Relaxed surfaces of TeCrFeO6 (P42nm)

Miller indices refer to the conventional cell with roughly a = 4.6 Å, c = 9.1 Å. A slab's termination, or an adsorbate's site, needn't be the most stable one. Unless it was free, the lattice is the bulk crystal's, which may come from another functional.

A (110) slab with OH added as an adsorbate (6 Cr, 6 Fe, 1 H, 37 O and 6 Te atoms, net moment 17 μB), relaxed in r2SCAN+U with the first 18 atoms held:
56
Lattice="6.4937 0 0 0 9.0662 0 0 0 23.3975" pbc="T T F"
O 6.492 3.105 5.918
O -0.001 6.043 5.95
O 6.466 8.908 6.055
Fe 6.485 1.546 7.109
O 1.99 4.52 7.094
O 4.49 4.517 7.079
Te 6.485 4.546 7.105
Cr 6.489 7.575 7.121
O 1.998 1.575 7.17
O 4.48 1.579 7.158
O 1.962 7.507 7.189
O 4.521 7.504 7.184
Te 3.241 9.046 7.185
Cr 3.235 3.018 7.31
Fe 3.24 5.98 7.326
O 6.48 6.005 8.428
O 6.488 0.014 8.532
O 6.488 3.14 8.469
O 3.254 -0.001 9.103
O 3.258 3.07 9.196
O 3.259 6.005 9.239
Te 0.008 0.012 10.443
O 1.253 1.502 10.448
Cr 0.005 3.058 10.436
O 1.33 4.542 10.422
Fe 0.002 6.04 10.43
O 1.278 7.614 10.432
Cr 3.249 7.583 10.432
Fe 3.251 1.49 10.487
O 5.249 1.499 10.47
Te 3.245 4.516 10.471
O 5.163 4.54 10.469
O 5.226 7.617 10.463
O 3.225 3.097 11.734
O 3.223 6.037 11.656
O 3.236 9.037 11.797
O 0.038 0.001 12.373
O 0.055 3.143 12.411
O 0.055 6.016 12.462
O 4.504 1.652 13.523
Fe 3.25 6.002 13.547
Fe 0.04 1.568 13.736
Te 0.018 4.559 13.75
O 4.556 7.476 13.694
Te 3.297 9.06 13.704
O 2.036 1.559 13.768
Cr 3.289 3.023 13.848
O 2.027 4.492 13.779
O 4.532 4.562 13.757
Cr 0.027 7.59 13.825
O 1.991 7.551 13.791
O 6.345 8.957 14.817
O 0.067 6.05 14.93
O 6.454 3.129 14.96
O 3.459 2.919 15.591
H 4.32 3.295 15.853

A (110) slab with OH added as an adsorbate (6 Cr, 6 Fe, 1 H, 37 O and 6 Te atoms, net moment 17 μB), relaxed in r2SCAN+U with the first 18 atoms held:
56
Lattice="6.4937 0 0 0 9.0662 0 0 0 23.3975" pbc="T T F"
O 6.492 3.105 5.918
O -0.001 6.043 5.95
O 6.466 8.908 6.055
Fe 6.485 1.546 7.109
O 1.99 4.52 7.094
O 4.49 4.517 7.079
Te 6.485 4.546 7.105
Cr 6.489 7.575 7.121
O 1.998 1.575 7.17
O 4.48 1.579 7.158
O 1.962 7.507 7.189
O 4.521 7.504 7.184
Te 3.241 9.046 7.185
Cr 3.235 3.018 7.31
Fe 3.24 5.98 7.326
O 6.48 6.005 8.428
O 6.488 0.014 8.532
O 6.488 3.14 8.469
O 3.252 0.006 9.109
O 3.256 3.059 9.198
O 3.257 6.017 9.237
Cr 0.005 3.055 10.413
O 1.329 4.541 10.401
Fe 0.003 6.033 10.424
O 1.276 7.616 10.438
Te 0.002 9.065 10.444
O 1.245 1.487 10.474
Fe 3.249 1.475 10.529
O 5.251 1.49 10.486
Te 3.245 4.519 10.457
O 5.164 4.537 10.451
Cr 3.248 7.594 10.451
O 5.223 7.613 10.457
O 3.23 6.036 11.647
O 3.219 3.113 11.728
O 3.244 9.031 11.843
O 0.052 3.163 12.374
O 0.063 6.014 12.439
O 0.014 9.031 12.399
O 4.51 1.673 13.504
Fe 3.257 6.041 13.54
Fe 0.029 1.632 13.632
O 2.006 1.576 13.703
Te 0.026 4.578 13.709
O 4.616 7.448 13.696
Te 3.273 0.033 13.787
Cr 3.291 3.044 13.826
O 2.014 4.538 13.77
O 4.544 4.579 13.756
O 1.958 7.531 13.776
Cr 6.482 7.618 13.888
O 6.471 3.15 14.918
O 0.046 6.096 14.896
O 6.434 8.911 14.859
O 3.392 2.926 15.586
H 4.269 3.238 15.873

A (110) slab with O added as an adsorbate (6 Cr, 6 Fe, 37 O and 6 Te atoms, net moment 14 μB), relaxed in r2SCAN+U with the first 18 atoms held:
55
Lattice="6.4937 0 0 0 9.0662 0 0 0 23.3975" pbc="T T F"
O 6.492 3.105 5.918
O -0.001 6.043 5.95
O 6.466 8.908 6.055
Fe 6.485 1.546 7.109
O 1.99 4.52 7.094
O 4.49 4.517 7.079
Te 6.485 4.546 7.105
Cr 6.489 7.575 7.121
O 1.998 1.575 7.17
O 4.48 1.579 7.158
O 1.962 7.507 7.189
O 4.521 7.504 7.184
Te 3.241 9.046 7.185
Cr 3.235 3.018 7.31
Fe 3.24 5.98 7.326
O 6.48 6.005 8.428
O 6.488 0.014 8.532
O 6.488 3.14 8.469
O 3.213 9.056 9.099
O 3.186 3.075 9.197
O 3.182 6.023 9.235
Te 6.446 0.019 10.449
O 5.206 1.511 10.406
Cr 6.454 3.059 10.439
Te 3.228 4.538 10.448
O 5.133 4.537 10.362
Fe 6.458 6.04 10.443
Cr 3.221 7.589 10.448
O 5.188 7.612 10.406
O 1.21 1.498 10.483
Fe 3.206 1.463 10.452
O 1.313 4.543 10.518
O 1.234 7.626 10.492
O 3.297 3.085 11.699
O 3.301 6.021 11.664
O 3.294 9.049 11.77
O 6.323 0.013 12.384
O 6.315 3.135 12.423
O 6.274 5.981 12.454
O 1.898 1.577 13.384
O 1.876 7.48 13.4
Cr 3.163 3.029 13.581
Fe 3.194 6.015 13.58
Fe 6.412 1.557 13.739
O 1.915 4.529 13.702
Cr 6.455 7.523 13.703
Te 3.005 9.056 13.685
Te 6.404 4.541 13.792
O 4.408 4.52 13.912
O 4.304 1.42 13.988
O 4.326 7.665 14.016
O 6.468 3.071 14.949
O 0 6.032 14.934
O 0.512 9.03 14.953
O 1.874 9.039 15.409

A (110) slab with O added as an adsorbate (6 Cr, 6 Fe, 37 O and 6 Te atoms, net moment 16 μB), relaxed in r2SCAN+U with the first 18 atoms held:
55
Lattice="6.4937 0 0 0 9.0662 0 0 0 23.3975" pbc="T T F"
O 6.492 3.105 5.918
O -0.001 6.043 5.95
O 6.466 8.908 6.055
Fe 6.485 1.546 7.109
O 1.99 4.52 7.094
O 4.49 4.517 7.079
Te 6.485 4.546 7.105
Cr 6.489 7.575 7.121
O 1.998 1.575 7.17
O 4.48 1.579 7.158
O 1.962 7.507 7.189
O 4.521 7.504 7.184
Te 3.241 9.046 7.185
Cr 3.235 3.018 7.31
Fe 3.24 5.98 7.326
O 6.48 6.005 8.428
O 6.488 0.014 8.532
O 6.488 3.14 8.469
O 3.244 9.065 9.102
O 3.242 3.086 9.189
O 3.241 6 9.244
Te 6.489 0.015 10.44
Cr 6.488 3.062 10.438
Fe 6.488 6.035 10.416
Cr 3.242 7.57 10.429
O 1.242 1.501 10.461
Fe 3.241 1.519 10.465
O 5.239 1.499 10.464
O 1.318 4.544 10.451
Te 3.24 4.516 10.5
O 5.163 4.542 10.454
O 1.267 7.616 10.458
O 5.218 7.615 10.46
O 3.24 3.082 11.726
O 3.237 6.039 11.667
O 3.243 9.049 11.792
O 6.489 0.003 12.38
O 0.002 3.137 12.429
O 6.485 6.002 12.471
Fe 3.248 6.008 13.605
O 2.018 1.619 13.725
O 4.459 1.624 13.728
O 1.986 7.418 13.731
O 4.501 7.415 13.73
Te 3.244 9.047 13.67
Fe 6.484 1.542 13.758
O 2.038 4.53 13.767
O 4.446 4.53 13.758
Te 6.488 4.546 13.769
Cr 6.492 7.535 13.764
Cr 3.234 3.028 14.067
O 6.472 8.89 14.812
O 6.491 6.018 14.949
O 6.49 3.109 14.958
O 3.24 3.039 15.606

A (110) slab with O added as an adsorbate (6 Cr, 6 Fe, 37 O and 6 Te atoms, net moment 18 μB), relaxed in r2SCAN+U with the first 18 atoms held:
55
Lattice="6.4937 0 0 0 9.0662 0 0 0 23.3975" pbc="T T F"
O 6.492 3.105 5.918
O -0.001 6.043 5.95
O 6.466 8.908 6.055
Fe 6.485 1.546 7.109
O 1.99 4.52 7.094
O 4.49 4.517 7.079
Te 6.485 4.546 7.105
Cr 6.489 7.575 7.121
O 1.998 1.575 7.17
O 4.48 1.579 7.158
O 1.962 7.507 7.189
O 4.521 7.504 7.184
Te 3.241 9.046 7.185
Cr 3.235 3.018 7.31
Fe 3.24 5.98 7.326
O 6.48 6.005 8.428
O 6.488 0.014 8.532
O 6.488 3.14 8.469
O 3.245 0.007 9.111
O 3.243 3.061 9.186
O 3.242 6.017 9.24
Te 6.489 0.002 10.444
Cr 6.488 3.057 10.412
O 1.32 4.543 10.42
O 5.162 4.54 10.425
Fe 6.488 6.03 10.42
Cr 3.243 7.595 10.449
O 1.237 1.489 10.482
Fe 3.241 1.497 10.532
O 5.245 1.488 10.484
Te 3.241 4.51 10.461
O 1.267 7.617 10.461
O 5.218 7.616 10.462
O 3.239 6.036 11.645
O 3.239 3.108 11.714
O 3.243 9.043 11.852
O 0.001 3.16 12.374
O 6.49 5.997 12.449
O 6.487 9.046 12.412
Fe 3.245 6.032 13.529
Fe 6.488 1.642 13.633
O 2.007 1.666 13.662
O 4.478 1.67 13.664
Te 6.49 4.564 13.719
O 1.912 7.478 13.735
O 4.577 7.476 13.73
Te 3.244 0.022 13.78
O 1.995 4.53 13.765
O 4.492 4.526 13.756
Cr 6.489 7.609 13.894
Cr 3.24 3.047 14.047
O 0 3.14 14.921
O 6.488 6.081 14.904
O 6.486 8.893 14.871
O 3.237 3.009 15.587

A (110) slab with O added as an adsorbate (6 Cr, 6 Fe, 37 O and 6 Te atoms, net moment 18 μB), relaxed in r2SCAN+U with the first 18 atoms held:
55
Lattice="6.4937 0 0 0 9.0662 0 0 0 23.3975" pbc="T T F"
O 6.492 3.105 5.918
O -0.001 6.043 5.95
O 6.466 8.908 6.055
Fe 6.485 1.546 7.109
O 1.99 4.52 7.094
O 4.49 4.517 7.079
Te 6.485 4.546 7.105
Cr 6.489 7.575 7.121
O 1.998 1.575 7.17
O 4.48 1.579 7.158
O 1.962 7.507 7.189
O 4.521 7.504 7.184
Te 3.241 9.046 7.185
Cr 3.235 3.018 7.31
Fe 3.24 5.98 7.326
O 6.48 6.005 8.428
O 6.488 0.014 8.532
O 6.488 3.14 8.469
O 3.245 9.064 9.103
O 3.242 3.08 9.181
O 3.242 6.003 9.245
Te 6.489 0.02 10.443
Cr 6.487 3.063 10.446
Fe 6.487 6.038 10.427
Cr 3.243 7.581 10.424
O 1.243 1.505 10.456
Fe 3.241 1.521 10.473
O 5.239 1.503 10.459
O 1.32 4.549 10.45
Te 3.24 4.507 10.48
O 5.16 4.546 10.451
O 1.267 7.619 10.462
O 5.218 7.619 10.463
O 3.242 3.087 11.715
O 3.238 6.036 11.66
O 3.242 9.056 11.785
O 6.491 0.023 12.382
O 6.493 3.129 12.432
O 6.482 6.003 12.483
Fe 3.242 5.959 13.543
O 2.024 1.635 13.743
O 1.969 7.505 13.733
O 4.515 7.502 13.727
Te 3.246 9.029 13.668
O 4.459 1.636 13.756
Fe 6.487 1.555 13.775
O 2.005 4.484 13.787
O 4.48 4.48 13.778
Te 6.485 4.534 13.787
Cr 6.493 7.571 13.781
Cr 3.233 2.996 14.109
O 6.464 8.916 14.836
O 6.49 6.028 14.95
O 6.49 3.097 14.981
O 3.233 3.028 15.644

A (110) slab (6 Cr, 6 Fe, 36 O and 6 Te atoms, net moment 16 μB), relaxed in r2SCAN+U with the first 18 atoms held:
54
Lattice="6.4937 0 0 0 9.0662 0 0 0 23.3975" pbc="T T F"
O 6.492 3.105 5.918
O -0.001 6.043 5.95
O 6.466 8.908 6.055
Fe 6.485 1.546 7.109
O 1.99 4.52 7.094
O 4.49 4.517 7.079
Te 6.485 4.546 7.105
Cr 6.489 7.575 7.121
O 1.998 1.575 7.17
O 4.48 1.579 7.158
O 1.962 7.507 7.189
O 4.521 7.504 7.184
Te 3.241 9.046 7.185
Cr 3.235 3.018 7.31
Fe 3.24 5.98 7.326
O 6.48 6.005 8.428
O 6.488 0.014 8.532
O 6.488 3.14 8.469
O 3.245 9.063 9.109
O 3.243 3.06 9.197
O 3.242 6.037 9.233
Cr 6.488 3.051 10.42
O 1.33 4.537 10.423
Te 3.241 4.537 10.429
O 5.152 4.534 10.427
Fe 6.488 6.035 10.441
O 1.271 7.614 10.449
Te 6.49 0.001 10.452
Fe 3.241 1.44 10.502
O 1.241 1.491 10.473
O 5.242 1.489 10.475
Cr 3.243 7.6 10.474
O 5.215 7.615 10.452
O 3.24 6.021 11.649
O 3.241 3.092 11.689
O 3.242 9.049 11.861
O 6.491 3.159 12.388
O 6.487 5.998 12.438
O 6.491 9.039 12.395
Cr 3.239 3.069 13.571
Fe 3.243 6.048 13.556
O 1.984 1.608 13.71
O 4.501 1.608 13.709
Fe 6.489 1.632 13.671
Te 6.488 4.579 13.735
O 1.903 7.484 13.72
O 4.581 7.482 13.717
Te 3.243 0.033 13.828
O 1.978 4.564 13.795
O 4.505 4.562 13.805
Cr 6.49 7.615 13.885
O 0 3.153 14.936
O 0.001 6.098 14.909
O 6.476 8.892 14.877

A (110) slab with O2H added as an adsorbate (6 Cr, 6 Fe, 1 H, 38 O and 6 Te atoms, net moment 15 μB), relaxed in r2SCAN+U with the first 18 atoms held:
57
Lattice="6.4937 0 0 0 9.0662 0 0 0 23.3975" pbc="T T F"
O 6.492 3.105 5.918
O -0.001 6.043 5.95
O 6.466 8.908 6.055
Fe 6.485 1.546 7.109
O 1.99 4.52 7.094
O 4.49 4.517 7.079
Te 6.485 4.546 7.105
Cr 6.489 7.575 7.121
O 1.998 1.575 7.17
O 4.48 1.579 7.158
O 1.962 7.507 7.189
O 4.521 7.504 7.184
Te 3.241 9.046 7.185
Cr 3.235 3.018 7.31
Fe 3.24 5.98 7.326
O 6.48 6.005 8.428
O 6.488 0.014 8.532
O 6.488 3.14 8.469
O 3.243 9.062 9.099
O 3.239 3.075 9.205
O 3.242 6.003 9.238
Te 6.486 0.014 10.444
O 1.243 1.504 10.45
Cr 6.485 3.058 10.443
Fe 6.485 6.042 10.441
O 1.266 7.614 10.444
Cr 3.239 7.579 10.427
O 5.213 7.614 10.441
Fe 3.238 1.481 10.46
O 5.233 1.503 10.451
O 1.325 4.539 10.454
Te 3.237 4.523 10.476
O 5.149 4.537 10.458
O 3.238 3.083 11.749
O 3.233 6.04 11.657
O 3.236 9.043 11.77
O 6.483 0.009 12.363
O 6.484 3.14 12.423
O 6.479 6.019 12.468
Fe 3.235 6.032 13.559
Te 3.235 0.007 13.671
O 1.98 1.513 13.712
O 4.482 1.521 13.704
Cr 3.236 3.073 13.737
O 1.978 4.542 13.75
O 1.959 7.523 13.727
O 4.507 7.517 13.726
Fe 6.479 1.55 13.754
O 4.487 4.548 13.759
Te 6.48 4.557 13.77
Cr 6.485 7.585 13.785
O 6.464 8.917 14.855
O 6.488 3.113 14.962
O 6.488 6.036 14.954
O 3.193 2.989 15.611
O 3.257 4.201 16.221
H 3.166 3.966 17.16
